Relaxed surfaces of YTa2O5N (Pna21)

Miller indices refer to the conventional cell with roughly a = 11.1 Å, b = 5.2 Å, c = 7.4 Å. A slab's termination, or an adsorbate's site, needn't be the most stable one. Unless it was free, the lattice is the bulk crystal's, which may come from another functional.

A (310) slab (16 N, 80 O, 32 Ta and 16 Y atoms), relaxed in r2SCAN:
144
Lattice="7.486 0 0 0 19.325 0 0 0 27.5102" pbc="T T F"
O 6.537 2.553 7.728
O 0.419 5.425 8.11
N 2.228 10.991 8.122
O 5.546 17.323 8.141
O 2.153 7.588 8.346
N 0.233 19.064 8.286
O 3.747 5.318 8.414
O 3.297 19.042 8.417
Y 5.84 4.445 8.595
O 5.784 6.869 8.608
O 7.228 15.242 8.625
O 5.284 11.613 8.677
O 3.877 15.225 8.73
Ta 0.258 7.205 8.818
O 7.361 9.15 8.774
O 1.872 2.177 8.856
Ta 3.82 17.167 8.922
Ta 7.357 17.264 8.862
Ta 7.388 1.445 8.964
O 1.813 16.778 8.978
Ta 3.871 7.269 9.086
Y 5.545 13.764 9.138
Ta 0.734 10.803 9.204
Ta 3.556 1.27 9.412
Ta 3.702 10.889 9.415
Y 1.979 4.403 9.466
Y 1.771 14.523 9.526
O 5.465 0.971 9.607
N 4.346 9.017 9.798
O 0.282 12.674 9.764
O 3.327 12.835 9.969
O 4.026 3.223 10.067
O 7.196 3.536 10.118
O 1.889 10.246 10.525
N 0.491 6.619 10.59
O 3.292 6.442 10.72
N 4.251 17.501 10.704
O 6.989 17.513 10.706
O 0.242 1.103 11.057
O 3.248 0.881 11.184
O 5.576 13.385 11.338
N 0.476 14.786 11.496
O 1.879 3.461 11.635
O 3.193 14.872 11.593
O 7.08 10.991 11.74
O 4.061 11.07 11.704
Y 5.656 19.277 11.683
Y 5.496 9.382 11.946
Ta 7.393 12.901 11.935
Ta 7.451 2.935 12.007
Ta 3.73 12.981 12.042
Ta 3.788 3.073 12.093
O 5.564 2.235 12.166
O 5.59 7.055 12.227
O 1.83 17.251 12.181
Ta 0.045 16.396 12.32
Ta 3.675 16.566 12.31
Ta 0.029 6.562 12.421
O 1.82 12.476 12.356
Ta 3.66 6.543 12.601
Y 1.859 10.207 12.693
O 5.585 16.058 12.693
Y 1.729 0.19 12.756
O 6.993 4.686 12.802
O 0.275 8.506 12.843
N 4.24 4.689 12.87
O 3.418 8.531 12.867
O 1.827 6.162 13.155
O 4.035 18.487 13.246
O 7.15 18.459 13.217
N 0.484 1.997 13.649
O 3.224 2.038 13.694
O 6.967 13.202 13.817
N 4.227 13.244 13.862
O 0.292 16.079 14.264
O 3.407 16.107 14.293
O 5.57 9.078 14.356
O 7.161 6.709 14.643
N 0.497 10.551 14.64
O 4.018 6.735 14.667
O 3.25 10.554 14.708
Y 5.602 5.033 14.817
Y 5.472 15.051 14.754
O 1.842 18.508 14.817
Ta 7.403 8.698 14.909
Ta 3.772 8.679 15.089
O 5.563 2.764 15.154
Ta 7.418 18 15.2
Ta 3.788 18.169 15.19
O 1.847 8.185 15.284
O 1.821 13.005 15.344
O 5.573 17.314 15.329
Ta 0.045 12.168 15.418
Ta 7.473 2.259 15.468
Ta 3.708 12.305 15.503
Ta 3.65 2.339 15.575
Y 1.753 5.858 15.564
O 0.318 4.17 15.806
O 3.337 4.249 15.771
Y 1.913 15.288 15.827
O 6.936 0.368 15.917
O 5.622 11.779 15.875
N 4.219 0.455 16.014
O 1.833 1.855 16.172
O 6.991 14.359 16.326
O 3.985 14.138 16.453
O 7.035 8.798 16.79
N 0.508 17.064 16.806
O 3.246 17.052 16.805
N 4.234 8.621 16.92
O 5.632 4.994 16.986
O 3.453 11.705 17.393
O 0.283 12.017 17.443
O 7.07 2.405 17.541
O 4.025 2.566 17.746
N 0.603 6.224 17.712
O 1.722 14.269 17.903
Y 5.514 0.717 17.984
Y 5.722 10.837 18.044
Ta 7.445 4.351 18.096
Ta 7.299 13.971 18.098
Ta 4.477 4.438 18.306
Y 1.802 1.476 18.372
Ta 0.128 7.971 18.424
Ta 3.645 13.796 18.547
O 5.556 17.787 18.532
Ta 3.614 17.301 18.648
Ta 0.077 17.398 18.588
O 3.618 6.091 18.736
Ta 4.001 8.035 18.692
O 5.615 13.063 18.654
O 0.134 0.015 18.781
O 1.541 3.627 18.833
O 3.485 -0.001 18.886
O 2.041 8.371 18.902
Y 2.097 10.796 18.915
O 0.004 9.922 19.096
O 7.04 15.524 19.093
O 5.896 7.652 19.164
N 3.976 15.501 19.224
N 5.971 4.249 19.388
O 4.162 9.815 19.401
O 1.803 17.243 19.369
O 2.794 12.687 19.782

A (310) slab (16 N, 80 O, 32 Ta and 16 Y atoms), relaxed in r2SCAN:
144
Lattice="7.486 0 0 0 19.325 0 0 0 29.5105" pbc="T T F"
Y 1.818 17.37 8.112
O 0.29 15.745 8.416
O 3.669 16.192 8.364
N 0.415 19.021 8.604
O 3.242 19.107 8.645
O 5.628 6.698 9.146
N 0.356 8.359 9.382
O 3.411 8.399 9.46
O 7.288 4.571 9.595
O 3.973 4.567 9.682
O 1.918 10.801 9.834
Ta 3.88 6.49 9.918
Ta 7.408 6.521 9.888
O 1.886 6.09 9.986
O 5.591 0.819 10.051
Y 5.617 3.062 10.168
O 5.602 15.266 10.183
Ta 7.384 15.929 10.211
Ta 3.842 16.09 10.192
O 1.886 16.512 10.229
Ta 0.01 0.089 10.287
Ta 3.697 0.13 10.341
Ta 0.121 9.94 10.296
O 5.608 9.934 10.269
Ta 3.675 10.005 10.387
Y 1.86 3.807 10.508
O 0.29 2.098 10.795
O 3.445 2.129 10.814
Y 1.864 12.956 10.955
O 6.974 17.623 11.029
N 4.336 17.72 10.978
O 1.863 19.188 11.131
O 3.864 11.896 11.224
O 7.414 11.878 11.21
N 4.314 6.771 11.707
O 7.012 6.774 11.718
N 0.463 14.694 11.669
O 3.308 14.738 11.705
O 0.327 9.438 12.105
O 3.42 9.436 12.124
O 5.616 2.72 12.352
N 0.574 4.12 12.471
O 3.235 4.139 12.499
O 4.076 0.341 12.802
O 7.138 0.333 12.769
Y 5.667 8.449 12.778
Ta 7.483 2.23 12.875
O 1.888 11.956 12.9
Ta 3.798 2.209 12.996
Y 5.605 17.934 12.961
O 5.615 10.725 13.143
O 1.896 6.529 13.184
Ta 7.421 11.547 13.178
Ta 3.854 11.626 13.212
O 5.624 15.58 13.233
O 1.873 1.77 13.29
Ta 0.11 5.681 13.324
Ta 3.722 5.771 13.281
Y 1.865 18.733 13.351
Ta 0.073 15.067 13.478
Ta 3.737 15.053 13.551
O 5.639 5.319 13.682
Y 1.858 8.754 13.802
O 0.334 17.009 13.781
O 3.425 17.026 13.812
N 4.306 13.208 14.024
O 6.995 13.178 14.001
O 1.883 14.673 14.182
O 4.096 7.713 14.254
O 7.186 7.686 14.263
N 0.473 10.448 14.687
O 3.292 10.471 14.725
O 7.035 2.538 14.785
N 4.216 2.562 14.824
O 3.443 5.324 15.248
O 0.353 5.296 15.256
O 5.626 17.661 15.328
N 0.563 19.126 15.487
O 3.252 19.156 15.509
Y 5.601 4.255 15.709
O 4.077 15.326 15.729
O 7.168 15.308 15.698
O 1.896 7.691 15.828
Ta 3.816 17.268 16.033
Ta 7.48 17.282 15.959
Ta 7.465 7.238 16.23
Ta 3.853 7.329 16.187
O 5.615 11.239 16.22
Y 5.608 13.601 16.16
Ta 0.111 1.383 16.299
Ta 3.678 1.462 16.332
O 5.639 6.48 16.327
O 1.881 16.754 16.277
O 1.873 2.284 16.368
Ta 0.055 10.8 16.515
Y 1.862 14.4 16.549
O 5.631 1.053 16.611
Ta 3.74 10.78 16.636
Y 1.924 4.561 16.733
O 0.333 12.668 16.708
O 3.395 12.676 16.742
N 4.317 8.89 17.04
O 6.978 8.87 17.012
O 1.873 10.289 17.159
O 4.07 3.571 17.405
O 7.163 3.573 17.387
N 0.571 6.238 17.804
O 3.269 6.235 17.792
N 4.206 17.641 17.841
O 7.051 17.596 17.805
O 0.121 1.113 18.286
O 3.671 1.131 18.3
O 5.606 13.146 18.38
N 0.593 14.614 18.532
O 3.231 14.711 18.481
Y 5.607 0.053 18.555
O 4.033 10.911 18.716
O 7.188 10.881 18.696
Y 5.603 9.203 19.002
Ta 7.418 3.005 19.123
O 1.865 3.075 19.241
Ta 3.864 3.07 19.214
Ta 3.753 12.92 19.224
Ta 7.44 12.88 19.17
Y 1.874 9.948 19.343
O 5.628 15.822 19.281
Ta 0.099 16.245 19.318
Ta 3.641 16.405 19.299
O 1.859 17.068 19.328
O 5.629 6.919 19.524
O 1.848 12.19 19.46
Ta 0.137 6.519 19.593
Ta 3.665 6.489 19.623
O 5.661 2.208 19.677
O 0.23 8.442 19.829
O 3.545 8.438 19.916
O 7.154 4.61 20.051
N 4.098 4.65 20.129
O 1.885 6.312 20.364
O 6.985 13.227 20.865
N 4.158 13.313 20.907
O 7.412 16.142 21.146
O 4.033 16.589 21.094
Y 5.561 14.964 21.399

A (210) slab (12 N, 60 O, 24 Ta and 12 Y atoms), relaxed in r2SCAN:
108
Lattice="7.486 0 0 0 15.3563 0 0 0 26.5243" pbc="T T F"
O 1.905 7.804 7.576
O 5.625 3.634 7.739
N 0.34 5.333 7.654
O 3.423 5.388 7.727
Ta 0.121 7.082 8.215
O 5.602 7.077 8.177
Y 1.829 10.372 8.238
Ta 3.657 7.177 8.286
Ta 3.879 3.607 8.54
Ta 7.406 3.629 8.504
O 7.279 1.643 8.621
O 3.29 12.048 8.649
N 0.502 12.108 8.569
O 3.981 1.661 8.712
O 1.884 3.206 8.671
O 3.862 9.184 8.711
O 7.401 9.169 8.709
Y 5.618 0.257 9.455
Y 1.861 1.077 9.65
O 5.602 13.331 9.854
O 0.318 6.954 10.087
O 3.418 6.957 10.104
N 4.311 4.241 10.236
O 7.008 4.246 10.245
Ta 0.062 12.753 10.172
O 3.437 14.784 10.234
Ta 3.712 12.756 10.253
O 0.306 14.79 10.252
O 1.883 9.607 10.351
Ta 7.421 9.284 10.671
Ta 3.851 9.364 10.684
O 5.615 8.451 10.847
Y 5.656 6.136 10.93
O 1.882 12.585 11.075
O 6.988 11.038 11.166
N 4.317 11.072 11.173
N 0.56 1.775 11.519
O 3.248 1.793 11.532
O 5.619 0.363 11.649
O 1.891 4.294 11.723
Y 1.849 6.63 11.866
Ta 0.105 3.49 12.029
Ta 3.717 3.569 11.971
Ta 7.483 0.01 12.308
Ta 3.809 0.014 12.413
N 0.473 8.502 12.405
O 3.296 8.524 12.432
O 5.634 3.202 12.46
O 4.09 5.68 12.528
O 7.181 5.662 12.54
O 4.081 13.469 12.53
O 7.145 13.462 12.519
O 1.878 14.984 12.754
Y 5.608 11.844 13.136
Y 1.865 12.713 13.388
O 5.621 9.573 13.771
O 0.347 3.521 13.997
O 3.438 3.538 13.984
O 0.338 11.088 13.994
O 3.403 11.095 14.005
N 4.216 0.699 14.119
O 7.039 0.677 14.092
O 1.891 5.998 14.065
Ta 0.066 9.187 14.111
Ta 3.74 9.191 14.216
Ta 3.848 5.711 14.495
Ta 7.46 5.631 14.554
Y 5.592 2.571 14.658
O 5.634 4.906 14.801
O 1.876 8.838 14.875
N 4.303 7.426 15.006
O 6.991 7.408 14.992
O 5.625 11.972 15.449
N 0.574 13.485 15.352
O 3.245 13.519 15.358
Y 1.913 3.065 15.594
O 1.872 0.75 15.677
Ta 0.108 15.193 15.841
Ta 3.678 15.273 15.854
O 5.626 14.95 16.174
N 0.568 4.96 16.288
O 3.265 4.955 16.279
O 4.049 9.767 16.273
O 7.18 9.773 16.29
Ta 7.455 11.801 16.272
O 4.061 2.247 16.437
O 7.161 2.243 16.42
Ta 3.805 11.804 16.353
O 1.859 11.226 16.67
Y 5.604 8.124 16.875
Y 1.875 8.944 17.069
O 0.119 0.017 17.814
O 3.658 0.032 17.815
O 0.238 7.539 17.812
O 5.627 5.995 17.853
O 3.536 7.558 17.903
O 7.033 12.509 17.876
Ta 0.136 5.594 17.984
Ta 3.663 5.571 18.02
N 4.245 12.45 17.955
Ta 7.4 2.024 18.238
O 1.859 2.124 18.347
Ta 3.864 2.119 18.31
Y 5.572 14.185 18.286
O 7.166 3.812 18.797
O 1.882 5.567 18.785
O 5.648 1.396 18.948
N 4.083 3.868 18.871

A (001) slab (8 N, 40 O, 16 Ta and 8 Y atoms), relaxed in r2SCAN with the first 30 atoms held:
72
Lattice="5.2467 0 0 0 11.2117 0 0 0 30.2803" pbc="T T F"
O 0.634 3.265 12.779
O 1.99 8.871 12.779
O 1.252 0.267 12.957
O 1.372 5.873 12.957
Ta 5.003 1.619 13.245
Ta 2.867 7.225 13.245
Ta 2.445 3.948 13.341
Ta 0.178 9.553 13.341
O 3.873 5.313 13.585
O 3.997 10.918 13.585
N 3.261 2.317 13.792
N 4.609 7.923 13.792
Y 2.421 0.475 15.136
O 0.368 1.587 15.144
O 1.723 4.32 15.143
Y 0.203 6.081 15.136
O 2.255 7.193 15.144
O 0.901 9.926 15.143
O 3.257 2.341 16.522
O 4.613 7.947 16.522
O 3.875 5.339 16.7
O 3.995 10.944 16.7
Ta 2.38 3.986 16.988
Ta 0.244 9.592 16.988
Ta 5.069 1.658 17.084
Ta 2.801 7.264 17.084
O 1.25 0.293 17.328
O 1.374 5.899 17.328
N 0.638 3.288 17.535
N 1.986 8.894 17.535
O 1.742 4.392 7.677
O 2.234 7.237 7.738
Y 0.436 6.055 7.936
O 4.627 11.058 8.666
O 3.497 2.451 8.892
O 4.735 8.047 8.902
O 3.963 5.404 9.245
Ta 2.452 3.961 9.343
Ta 2.895 7.334 9.475
Ta 0.315 9.68 9.6
Ta 5.066 1.597 9.701
O 1.438 5.949 9.895
N 2.108 9.04 9.911
N 0.761 3.187 9.981
O 1.291 0.315 10.089
O 4.269 1.262 11.381
O 3.01 4.019 11.422
Y 5.036 5.119 11.385
O 3.544 6.954 11.415
O 4.857 9.645 11.358
Y 2.754 10.723 11.482
O 4.331 1.323 18.864
O 3.072 3.923 18.879
O 3.648 6.902 18.876
O 4.844 9.602 18.856
Y 2.864 10.753 18.852
Y 5.114 5.094 18.957
O 0.636 3.274 20.281
O 1.702 8.543 20.271
O 1.24 0.23 20.378
O 1.391 5.735 20.575
Ta 2.913 7.105 20.602
Ta 2.47 3.944 20.665
Ta 4.955 1.623 20.852
O 3.796 5.296 21.033
Ta 0.11 9.467 20.989
O 3.97 10.977 21.04
N 3.232 2.399 21.447
N 4.19 8.101 21.552
Y 2.228 0.378 22.342
O 0.474 1.594 22.537
O 0.968 9.879 22.58

A (101) slab (8 N, 40 O, 16 Ta and 8 Y atoms), relaxed in r2SCAN with the first 30 atoms held:
72
Lattice="5.2467 0 0 0 13.4812 0 0 0 27.5406" pbc="T T F"
Ta 0.244 2.799 11.542
O 4.346 6.27 11.508
O 0.634 8.681 11.556
Ta 2.445 9.561 11.644
Y 0.203 12.332 11.952
O 4.613 1.172 12.069
N 1.986 2.523 12.385
Y 2.826 4.801 12.48
Ta 2.801 0.917 12.915
Ta 5.003 7.571 12.856
N 3.261 8.456 12.924
O 1.723 10.872 12.936
O 4.879 3.881 13.104
O 1.252 6.287 13.368
O 3.875 12.583 13.665
O 1.374 13.398 13.876
O 3.997 6.17 14.201
O 0.368 8.599 14.454
O 3.524 1.608 14.621
O 1.99 4.019 14.669
Ta 2.38 11.618 14.655
Ta 0.178 4.899 14.757
Y 2.421 7.67 15.065
O 3.257 9.991 15.182
N 0.638 11.342 15.498
Y 5.044 0.139 15.592
Ta 2.867 2.909 15.969
N 4.609 3.794 16.037
O 0.901 6.209 16.049
Ta 5.069 9.736 16.028
O 2.367 7.991 7.106
O 3.989 1.999 7.934
O 1.191 5.166 8.335
O 1.638 13.231 8.295
O 3.546 11.013 8.426
Ta 2.249 7.132 8.601
Ta 0.034 0.856 8.664
O 3.593 5.599 8.671
Y 2.618 3.549 8.937
N 0.433 7.437 9.272
Y 4.904 9.613 9.454
Ta 2.707 12.215 9.531
O 0.945 2.132 9.736
Ta 5.18 5.667 9.746
N 4.418 13.237 9.813
O 2.946 8.47 9.939
O 1.301 10.972 10.232
O 4.074 3.788 10.522
O 1.293 4.574 10.819
O 3.844 10.808 11.086
O 2.194 13.285 11.338
O 3.051 12.671 16.222
O 1.396 1.676 16.464
O 3.921 7.928 16.737
O 1.165 8.729 17.023
O 3.928 1.519 17.334
O 2.287 4.033 17.627
O 0.845 12.788 17.735
Ta 0.094 6.841 17.786
O 4.224 10.342 17.768
Ta 2.598 0.259 18.1
Y 0.365 2.873 18.096
O 4.771 5.037 18.271
Y 2.588 8.87 18.7
Ta 5.139 11.62 18.82
N 1.568 6.878 18.923
Ta 2.923 5.438 18.986
O 1.689 1.469 19.145
O 4.045 7.233 19.218
N 3.622 12.683 19.31
O 1.08 10.444 19.642
O 2.752 4.59 20.479
